Relaxed point defects in Ti5V4C6 (C2/m)

Each is one defect in a periodic cell, named by the atoms that it adds and removes. Nearby atoms may have rearranged, and its site needn't be the most stable one. Unless it was free, the lattice is the bulk crystal's, which may come from another functional.

One C vacancy (C35Ti30V24), relaxed in r2SCAN:
89
Lattice="-6.6246 0 6.8039 -5.1653 9.0614 -0.1934 -6.2886 -4.5307 -7.2873" pbc="T T T"
C -9.761 1.538 -6.112
C -7.151 -3.006 -6.001
C -7.23 0.002 -6.006
Ti -13.241 4.529 -5.126
V -8.087 -1.527 -5.018
Ti -10.687 -0.011 -5.026
V -8.106 1.543 -5.039
V -10.7 2.903 -5.027
V -5.531 -2.903 -4.834
V -13.669 3.003 -2.862
V -11.119 -1.519 -2.766
V -11.117 1.536 -2.766
Ti -11.095 4.533 -2.847
V -8.503 -3.001 -2.669
Ti -8.52 0.001 -2.745
V -8.528 3.012 -2.654
V -8.523 6.057 -2.652
V -5.946 -1.532 -2.568
V -5.937 1.529 -2.553
Ti -5.937 4.533 -2.648
Ti -3.33 -0.003 -2.54
C -14.601 1.531 -1.855
C -14.558 4.532 -1.861
C -11.973 -0.001 -1.766
C -12.019 3.001 -1.759
C -12.018 6.066 -1.758
C -12.009 -3.002 -1.746
C -9.437 -1.528 -1.665
C -9.439 1.542 -1.667
C -9.388 4.534 -1.662
C -6.807 0.006 -1.572
C -6.854 2.998 -1.566
C -6.85 6.066 -1.561
C -4.269 -1.535 -1.468
C -4.266 1.529 -1.467
Ti -15.463 2.982 -0.638
Ti -12.901 -1.506 -0.476
Ti -12.913 1.496 -0.486
Ti -12.933 4.533 -0.486
Ti -10.298 -2.979 -0.446
Ti -10.333 0.01 -0.392
Ti -10.338 3.036 -0.386
Ti -10.334 6.03 -0.386
Ti -7.748 -1.494 -0.294
Ti -7.749 1.5 -0.294
Ti -7.747 4.533 -0.286
Ti -7.736 7.563 -0.286
Ti -5.162 -0.004 -0.197
Ti -5.16 3.032 -0.194
Ti -5.153 6.034 -0.185
Ti -2.569 1.494 -0.091
Ti -2.579 4.523 -0.096
C -13.836 3.012 0.78
C -13.835 6.054 0.78
C -11.221 -1.536 0.887
C -11.226 1.544 0.886
C -11.288 4.532 0.897
C -8.693 0.004 0.987
C -8.644 2.998 0.985
C -8.642 6.063 0.988
C -6.062 -1.535 1.081
C -6.058 1.532 1.08
C -6.106 4.528 1.089
C -6.03 7.534 1.093
C -3.518 -0.003 1.19
C -3.47 2.99 1.177
V -12.164 3.007 1.874
Ti -14.807 4.534 1.864
V -12.161 6.057 1.874
V -9.564 -1.538 1.959
Ti -12.148 0.013 1.971
V -9.557 1.531 1.974
V -9.556 7.529 1.973
V -6.971 3.001 2.07
Ti -9.572 4.53 2.068
V -6.969 6.058 2.078
Ti -6.984 -0.001 2.161
V -4.386 1.528 2.163
V -9.977 2.999 4.346
V -9.989 6.05 4.33
V -12.552 7.522 4.25
V -7.389 1.535 4.443
Ti -7.394 4.532 4.352
Ti -4.803 -0.001 4.45
C -10.845 4.526 5.327
C -10.885 7.531 5.349
C -8.242 -0.003 5.445
C -8.308 2.991 5.435
Ti -11.783 9.06 6.605
